Relaxed crystal structures

PdS6Br2 (P-1), relaxed in rev-vdW-DF2:
{"group": "P-1", "cell": {"a": 4.279, "b": 7.206, "c": 7.671, "alpha": 64.87, "beta": 86.29, "gamma": 82.16}, "sites": [["Pd", "1a", 0, 0, 0], ["S", "2i", 0.0606, 0.5158, 0.7426], ["S", "2i", 0.142, 0.2319, 0.491], ["S", "2i", 0.1449, 0.7255, 0.2874], ["Br", "2i", 0.4098, 0.8249, 0.8601]]}

Na2PdS2 (Cmc21), relaxed in rev-vdW-DF2:
{"group": "Cmc2_1", "cell": {"a": 3.564, "b": 10.341, "c": 10.822}, "sites": [["Pd", "4a", 0, 0.1349, 0], ["S", "4a", 0, 0.7201, 0.1202], ["S", "4a", 0, 0.5473, 0.8822], ["Na", "4a", 0, 0.4319, 0.1246], ["Na", "4a", 0, 0.1724, 0.3373]]}

PdSeS (P212121), relaxed in rev-vdW-DF2:
{"group": "P2_12_12_1", "cell": {"a": 5.661, "b": 5.768, "c": 7.526}, "sites": [["Pd", "4a", 0.02, -0.0079, -0.0011], ["S", "4a", 0.0946, 0.1167, 0.4149], ["Se", "4a", 0.8765, 0.886, 0.5976]]}

PdPtS2 (Pmmm), relaxed in rev-vdW-DF2:
{"group": "Pmmm", "cell": {"a": 3.49, "b": 3.5, "c": 6.17}, "sites": [["Pd", "1b", 0.5, 0, 0], ["Pt", "1g", 0, 0.5, 0.5], ["S", "2q", 0, 0, 0.2521]]}

Pd3S4Cl2 (C2/m), relaxed in rev-vdW-DF2:
{"group": "C2/m", "cell": {"a": 7.407, "b": 3.429, "c": 14.352, "beta": 90.5}, "sites": [["Pd", "2a", 0, 0, 0], ["Pd", "4i", 0.055, 0, 0.2998], ["S", "4i", 0.6248, 0, 0.0925], ["S", "4i", 0.4451, 0, 0.2091], ["Cl", "4i", 0.6598, 0, 0.4026]]}

Pd3S4Cl2 (C2/m), relaxed in r2SCAN:
{"group": "C2/m", "cell": {"a": 7.955, "b": 3.41, "c": 14.434, "beta": 89.31}, "sites": [["Pd", "2a", 0, 0, 0], ["Pd", "4i", 0.0607, 0, 0.2955], ["S", "4i", 0.6156, 0, 0.0906], ["S", "4i", 0.4561, 0, 0.2079], ["Cl", "4i", 0.6644, 0, 0.3945]]}

Pd2S3Cl (C2/m), relaxed in rev-vdW-DF2:
{"group": "C2/m", "cell": {"a": 7.348, "b": 3.447, "c": 18.711, "beta": 89.35}, "sites": [["Pd", "4i", 0.5281, 0, 0.1162], ["Pd", "4i", 0.5666, 0, 0.3462], ["S", "4i", 0.9085, 0, 0.0449], ["S", "4i", 0.1483, 0, 0.1873], ["S", "4i", 0.9615, 0, 0.2764], ["Cl", "4i", 0.165, 0, 0.4252]]}

MgPd3S6 (C2/m), relaxed in rev-vdW-DF2:
{"group": "C2/m", "cell": {"a": 7.104, "b": 3.506, "c": 15.058, "beta": 103.02}, "sites": [["Pd", "2a", 0, 0, 0], ["Pd", "4i", 0.1617, 0, 0.298], ["S", "4i", 0.6626, 0, 0.0914], ["S", "4i", 0.5241, 0, 0.2034], ["S", "4i", 0.7555, 0, 0.4067], ["Mg", "2d", 0, 0.5, 0.5]]}

BaPdS2 (Cmcm), relaxed in rev-vdW-DF2:
{"group": "Cmcm", "cell": {"a": 6.757, "b": 10.642, "c": 5.616}, "sites": [["Pd", "4a", 0, 0, 0], ["Ba", "4c", 0, 0.3499, 0.25], ["S", "8g", 0.239, 0.0976, 0.25]]}

Pd3S4Cl2 (P-1), relaxed in rev-vdW-DF2:
{"group": "P-1", "cell": {"a": 5.38, "b": 8.694, "c": 4.281, "alpha": 102.48, "beta": 91.88, "gamma": 109.44}, "sites": [["Pd", "1c", 0, 0.5, 0], ["Pd", "2i", 0.2679, 0.1573, 0.9297], ["S", "2i", 0.8055, 0.0529, 0.7965], ["S", "2i", 0.7211, 0.2489, 0.1072], ["Cl", "2i", 0.2674, 0.3778, 0.6857]]}

Pd3S4Cl2 (C2/m), relaxed in rev-vdW-DF2:
{"group": "C2/m", "cell": {"a": 6.245, "b": 10.592, "c": 6.048, "beta": 66.83}, "sites": [["Pd", "2a", 0, 0, 0], ["Pd", "4g", 0, 0.3313, 0], ["S", "8j", 0.758, 0.1667, 0.2094], ["Cl", "4i", 0.2945, 0, 0.2906]]}
